Relaxed surfaces of SrRaO2 (R-3m)

Miller indices refer to the conventional cell with roughly a = 3.8 Å, c = 19.2 Å. A slab's termination, or an adsorbate's site, needn't be the most stable one. Unless it was free, the lattice is the bulk crystal's, which may come from another functional.

A (10-14) slab (12 O, 6 Ra and 6 Sr atoms), relaxed in r2SCAN:
24
Lattice="3.8338 0 0 0 7.7325 0 0 0 29.6977" pbc="T T F"
Ra 1.917 1.892 7.886
O 0 4.002 8.155
Sr 1.917 5.842 8.207
O 0 7.632 8.214
O 1.917 1.806 10.635
Sr 0 0.026 10.723
O 1.917 5.94 10.672
Ra 0 3.807 10.765
O 0 0.117 13.411
Ra 1.917 5.789 13.445
Sr 1.917 1.906 13.534
O 0 3.714 13.631
O 1.917 1.988 16.067
Sr 0 3.796 16.163
O 1.917 5.586 16.287
Ra 0 7.646 16.252
Ra 1.917 1.896 18.932
Sr 1.917 5.677 18.975
O 0 7.495 19.026
O 0 3.896 19.062
O 1.917 1.701 21.542
O 1.917 5.803 21.483
Sr 0 7.593 21.491
Ra 0 3.81 21.812

A (10-17) slab (28 O, 14 Ra and 14 Sr atoms), relaxed in r2SCAN:
56
Lattice="7.6677 0 0 -1.9169 10.0106 0 0 0 30.6391" pbc="T T F"
Ra 0.007 5.395 7.942
O 1.714 3.85 8.789
O 5.966 3.856 8.791
Sr 3.848 2.509 9.105
Sr 0.004 2.144 9.304
O 5.72 0.491 9.639
O 1.93 0.456 9.683
Ra 1.945 8.573 9.917
Ra 5.704 8.481 9.991
O -0.008 6.513 10.324
O 3.85 6.697 10.837
Sr 1.98 4.928 11.065
Sr 5.718 4.886 11.079
O 3.841 3.163 11.469
O -0.02 3.03 11.639
Ra 1.959 1.13 12.205
Ra 5.712 1.111 12.205
O 1.886 9.109 12.643
O 5.775 9.162 12.638
Sr 3.816 7.43 13.187
Sr 0.009 7.452 13.214
O 1.887 5.651 13.605
O 5.779 5.652 13.666
Ra 0.008 3.727 14.244
Ra 3.833 3.723 14.258
O 1.939 1.735 15.039
O 5.725 1.713 14.961
Sr 7.665 0.002 15.283
Sr 1.919 10.009 15.356
O -0.022 8.275 15.6
O 3.86 8.297 15.678
Ra 1.908 6.284 16.395
Ra 5.751 6.288 16.381
O 0.03 4.359 17.035
O 3.805 4.358 16.973
Sr 1.908 2.559 17.425
Sr 5.768 2.581 17.452
O 3.81 0.848 18.001
O 0.031 0.902 17.996
Ra -0.042 8.881 18.434
Ra 3.873 8.9 18.434
O 1.937 6.98 19
O 5.744 6.848 19.17
Sr -0.063 5.082 19.574
Sr 3.866 5.124 19.56
O 5.734 3.313 19.802
O 1.925 3.497 20.315
Ra 3.881 1.529 20.649
Ra -0.028 1.438 20.722
O 3.864 9.52 21
O -0.014 9.555 20.956
Sr 1.913 7.866 21.335
Sr 5.736 7.502 21.534
O 0.203 6.161 21.85
O 3.619 6.154 21.848
Ra 1.91 4.616 22.697
